Relaxed structures: WS2 on CdPSe3

In the stack, the two sheets are strained by up to about 3% to share a cell.

The stack (Cd6P6S26Se18W13), relaxed in r2SCAN+rVV10:
69
Lattice="11.3709 0 0 5.6855 9.8475 0 0 0 24.1583" pbc="T T F"
Se 1.956 1.016 7.005
Se 5.587 1.081 7.005
Se 9.514 1.186 7.005
Se 7.641 4.298 7.004
Se 11.273 4.364 7.003
Se 3.828 4.468 7.005
Se 5.588 7.645 7.005
Se 13.326 7.581 7.004
Se 9.513 7.751 7.003
P 3.79 -0.001 7.642
P 9.477 3.283 7.642
P 3.79 6.565 7.642
Cd 7.581 -0.001 8.715
Cd 13.265 3.283 8.716
Cd 7.582 6.565 8.716
Cd 0 0 8.831
Cd 5.685 3.283 8.83
Cd 11.371 6.565 8.831
P 9.478 3.284 9.903
P 15.16 6.565 9.903
P 9.476 9.846 9.904
Se 3.753 2.095 10.546
Se 7.68 2.201 10.538
Se 11.313 2.268 10.543
Se 9.438 5.386 10.539
Se 5.623 5.549 10.545
Se 13.361 5.483 10.545
Se 15.126 8.662 10.543
Se 7.676 8.767 10.545
Se 11.313 8.826 10.54
S 2.059 0.677 14.023
S 10.366 1.43 14.026
S 7.305 2.19 14.035
S 4.249 2.952 14.028
S 12.556 3.704 14.021
S 9.494 4.458 14.028
S 6.437 5.217 14.03
S 14.744 5.98 14.023
S 11.68 6.735 14.021
S 8.621 7.49 14.023
S 5.56 8.249 14.021
S 13.864 9.009 14.025
S 10.804 9.768 14.027
W 0.31 0.169 15.594
W 8.619 0.927 15.598
W 5.557 1.685 15.599
W 2.498 2.443 15.594
W 10.807 3.199 15.595
W 7.746 3.957 15.6
W 4.684 4.716 15.596
W 12.993 5.472 15.592
W 9.932 6.229 15.595
W 6.871 6.987 15.595
W 15.18 7.746 15.593
W 12.117 8.503 15.595
W 9.056 9.259 15.594
S 2.059 0.676 17.165
S 10.369 1.432 17.166
S 7.308 2.19 17.168
S 4.245 2.949 17.166
S 12.557 3.705 17.164
S 9.495 4.463 17.166
S 6.432 5.22 17.167
S 14.742 5.978 17.164
S 11.682 6.734 17.164
S 8.619 7.492 17.164
S 5.559 8.25 17.164
S 13.867 9.007 17.165
S 10.805 9.764 17.166
